Relaxed structures: amorphous Hf82La12Si6 oxide

A learned potential made each cell by melting and quenching, and DFT then relaxed it at 0 K.

A cell of the glass, with its volume free (Hf28La4O66Si2), relaxed in r2SCAN+rVV10:
100
Lattice="10.876 0 0 0 10.876 0 0 0 10.876" pbc="T T T"
Hf 3.207 7.238 0.061
O 0.14 9.962 0.247
O 3.987 2.594 0.279
O 4.975 0.298 0.817
O 9.877 4.244 0.798
O 7.569 8.123 0.772
O 7.803 10.729 0.812
Hf 6.026 9.434 0.898
O 6.963 5.544 1.004
O 10.105 7.149 1.034
O 2.389 0.05 1.127
O 1.859 3.988 1.079
Hf 0.555 5.629 1.088
O 10.466 1.788 1.267
La 6.411 3.428 1.447
O 2.085 6.922 1.73
O 3.924 8.821 1.813
Hf 0.617 0.324 2.175
O 7.988 2.037 2.417
Hf 3.189 3.188 2.413
O 4.471 4.733 2.386
Hf 3.867 0.121 2.604
Hf 9.672 3.303 2.66
La 8.281 6.755 2.665
O 4.747 1.934 2.783
O 9.768 10.415 2.847
Hf 7.893 0.131 2.927
O 5.97 10.202 2.893
O 0.138 4.907 3.015
O 2.165 1.437 3.223
O 8.061 4.379 3.295
Hf 2.668 8.1 3.312
O 1.075 9.365 3.309
O 10.615 1.943 3.753
O 8.12 8.918 3.904
O 6.42 6.023 4.097
Hf 4.443 5.578 4.236
O 10.326 7.278 4.218
O 2.359 6.215 4.254
O 4.382 7.582 4.285
O 3.395 9.974 4.333
O 3.464 3.601 4.483
Hf 10.133 9.206 4.478
Hf 0.514 5.716 4.877
O 7.934 0.564 4.964
La 5.863 9.094 5.115
Hf 1.042 1.973 5.218
O 9.578 4.612 5.245
Hf 7.578 4.865 5.366
O 0.473 10.798 5.509
O 5.45 0.812 5.841
O 6.653 2.911 5.781
O 1.079 3.877 5.799
Si 7 1.297 6.022
Hf 4.425 2.616 5.974
O 5.152 4.926 6.056
O 2.802 1.384 6.158
Hf 2.389 10.094 6.184
O 7.849 6.644 6.278
O 1.652 8.248 6.374
O 9.53 9.262 6.455
O 10.488 1.987 6.761
O 4.102 9.536 6.936
O 0.119 6.01 6.967
Hf 10.297 4.035 7.14
O 6.681 9.175 7.296
O 8.307 4.071 7.394
Hf 10.208 0.066 7.468
O 7.55 1.209 7.573
Hf 8.295 8.064 7.561
O 2.789 5.672 7.828
O 4.689 3.22 7.922
Hf 4.716 5.429 7.972
O 1.194 10.499 8.016
Hf 1.356 7.161 8.07
O 5.51 7.185 8.268
Hf 6.92 3.121 8.467
Hf 4.964 9.091 8.617
O 8.819 9.759 8.934
O 0.149 3.972 9.02
O 10.692 7.976 9.006
O 9.815 1.013 9.224
O 6.395 4.861 9.164
O 3.717 0.323 9.434
O 8.229 7.162 9.368
O 2.799 8.53 9.401
La 2.5 3.849 9.671
Hf 7.836 0.494 9.769
O 6.015 1.738 9.827
O 6.273 10.041 9.77
O 1.322 1.759 10.005
O 8.195 2.667 10.007
Hf 1.731 10.71 10.002
O 4.235 5.67 10.196
O 1.558 6.171 10.183
Hf 10.286 2.635 10.339
Hf 6.562 6.565 10.289
Si 4.594 1.244 10.445
Hf 9.596 8.521 10.542
O 5.123 8.025 10.614

A cell of the glass, with its volume free (Hf28La4O66Si2), relaxed in r2SCAN+rVV10:
100
Lattice="10.7781 0 0 0 10.7781 0 0 0 10.7781" pbc="T T T"
O 2.247 8.148 0.073
O 7.75 10.553 0.161
O 5.084 5.327 0.324
O 4.844 8.013 0.539
Hf 0.282 8.119 0.516
Hf 5.797 3.505 0.716
Hf 3.04 1.471 0.831
O 4.51 10.643 0.934
O 1.909 3.105 1.081
O 9.578 1.295 1.28
Hf 0.496 4.546 1.308
O 1.945 10.609 1.309
O 7.592 3.122 1.372
O 7.601 6.502 1.409
Hf 3.307 9.02 1.56
O 10.312 9.538 1.716
O 10.29 6.597 1.827
Hf 5.665 6.658 1.81
O 4.725 2.197 1.991
O 6.448 9.49 1.992
Hf 8.44 10.266 2.026
O 1.997 5.417 2.404
Si 8.804 6.844 2.433
Hf 8.868 2.483 2.714
O 5.6 4.753 2.708
Hf 5.494 0.385 2.781
O 1.606 8.548 2.76
O 3.953 7.48 2.865
O 7.394 0.975 3.034
O 10.34 3.833 2.958
O 8.539 8.363 2.989
Hf 0.863 10.524 3.025
O 2.29 1.295 3.388
La 3.293 3.588 3.439
O 3.946 10.005 3.541
O 9.847 0.616 3.656
O 8.598 6.043 3.847
Hf 2.057 6.819 3.834
O 6.241 7.116 3.829
O 7.823 3.477 4.367
Hf 6.659 5.189 4.453
O 5.065 1.36 4.554
Hf 4.772 8.419 4.61
O 3.419 5.577 4.717
O 0.388 6.831 4.941
O 6.507 9.469 4.914
Hf 7.937 8.01 5.004
O 1.187 10.354 5.091
Hf 3.124 0.688 5.249
O 9.61 9.108 5.233
O 2.712 8.09 5.391
O 5.37 4.055 5.487
Hf 6.56 2.358 5.605
O 3.031 2.676 5.617
La 10.007 4.784 5.572
Hf 9.812 0.431 5.688
O 7.833 0.785 5.901
O 10.603 2.238 5.917
O 1.487 4.514 6.137
O 7.531 6.21 6.064
Hf 0.537 8.439 6.218
O 5.18 7.326 6.295
O 4.364 9.918 6.3
Hf 3.561 4.696 6.547
O 7.578 8.585 7.043
O 7.561 3.402 7.116
Hf 6.531 10.441 7.135
O 5.531 1.559 7.164
O 2.398 0.927 7.274
Hf 1.189 2.861 7.3
Hf 3.595 8.239 7.327
O 10.425 10.14 7.328
O 2.94 6.298 7.627
O 10.118 7.439 7.556
O 1.814 8.944 7.847
O 10.5 4.286 7.919
Hf 6.505 6.978 7.9
O 5.511 5.037 8
O 3.053 3.405 8.166
Si 6.913 4.219 8.343
O 8.048 10.734 8.398
Hf 4.057 1.565 8.558
O 7.878 5.527 8.727
Hf 9.093 8.898 8.681
Hf 1.134 10.692 8.743
O 0.226 1.705 8.778
O 4.818 7.765 8.815
O 5.304 10.554 8.921
Hf 9.949 5.548 9.33
O 7.23 8.234 9.449
O 6.813 3.265 9.646
O 2.71 0.63 9.786
La 8.868 1.802 9.95
La 3.255 6.123 9.909
O 10.627 9.69 9.9
O 9.577 7.445 10.116
O 4.425 2.452 10.318
O 0.924 5.876 10.439
Hf 6.056 9.51 10.511
O 9.797 4.122 10.703

A cell of the glass, with its volume free (Hf28La4O66Si2), relaxed in r2SCAN+rVV10:
100
Lattice="10.7979 0 0 0 10.7979 0 0 0 10.7979" pbc="T T T"
O 1.75 4.28 0.117
O 5.042 5.915 0.109
La 4.698 0.895 0.36
O 6.954 1.842 0.362
O 9.914 4.892 0.39
O 9.628 10.511 0.588
O 0.85 7.217 0.925
Hf 0.943 0.512 0.987
O 4.373 3.271 1.04
Hf 8.104 3.444 1.238
O 0.471 2.571 1.395
O 7.407 5.639 1.505
O 4.675 8.64 1.476
O 3.115 5.69 1.576
Hf 7.709 0.18 1.653
O 2.71 1.357 1.74
Hf 2.501 3.405 1.841
Hf 5.174 4.942 1.94
Hf 2.685 7.823 1.927
Hf 0.086 5.649 2.109
O 1.76 9.624 2.17
O 8.715 1.792 2.402
O 5.888 0.455 2.472
O 6.559 3.559 2.575
O 9.34 4.191 2.845
La 10.142 8.866 2.774
O 9.399 6.7 2.925
O 7.891 9.495 2.933
O 0.138 0.501 2.967
O 1.137 4.291 3.169
Hf 10.507 2.463 3.283
O 1.233 6.874 3.317
O 3.734 4.181 3.488
Hf 7.881 5.541 3.536
O 5.815 5.885 3.652
O 3.607 7.505 3.704
La 5.461 9.018 3.729
La 5.024 1.966 4.15
O 3.814 10.714 4.114
Hf 1.849 10.791 4.204
Hf 2.539 5.821 4.426
O 1.52 2.034 4.481
O 0.635 9.219 4.589
O 7.427 3.934 5.074
O 9.958 2.82 5.243
O 7.508 6.774 5.166
Hf 5.68 5.235 5.617
O 1.384 4.783 5.838
O 3.973 6.182 5.94
O 4.78 3.501 5.966
Si 8.715 3.568 5.999
O 9.566 10.504 6.244
Hf 1.094 2.845 6.339
O 1.73 7.298 6.317
O 4.99 8.864 6.263
O 1.763 10.701 6.3
O 5.405 0.896 6.357
O 10.002 7.462 6.398
O 9.273 4.991 6.466
Hf 0.463 9.082 6.556
O 8.483 2.312 7.1
Hf 8.152 7.089 7.064
O 2.655 2.193 7.233
Hf 0.304 5.882 7.24
Hf 3.562 7.816 7.223
Si 9.445 0.889 7.287
O 6.493 5.895 7.314
O 0.126 1.453 7.622
Hf 5.943 10.12 7.574
Hf 4.64 2.316 7.7
O 7.598 8.937 7.827
O 6.329 3.424 8.087
O 0.407 3.981 8.108
O 2.101 9.033 8.101
Hf 1.916 0.396 8.445
O 9.297 6.244 8.603
O 10.441 9.185 8.601
O 8.663 0.514 8.681
O 4.324 6.707 8.699
O 6.043 0.986 8.838
O 1.423 6.412 8.935
O 4.755 9.264 8.885
O 3.656 0.983 9.064
O 4.035 4.154 9.051
Hf 5.815 5.154 9.062
Hf 7.545 2.279 9.219
O 6.881 7.076 9.695
Hf 8.714 9.526 9.759
Hf 0.979 8.208 9.887
O 1.145 1.6 9.969
Hf 0.2 3.338 10.004
O 7.389 4.321 10.148
Hf 3.029 5.645 10.157
O 9.221 2.574 10.335
O 1.634 10.06 10.334
Hf 5.186 8.048 10.402
Hf 8.528 6.217 10.467
O 3.029 7.726 10.596
O 9.508 7.939 10.729
O 6.942 9.748 10.797
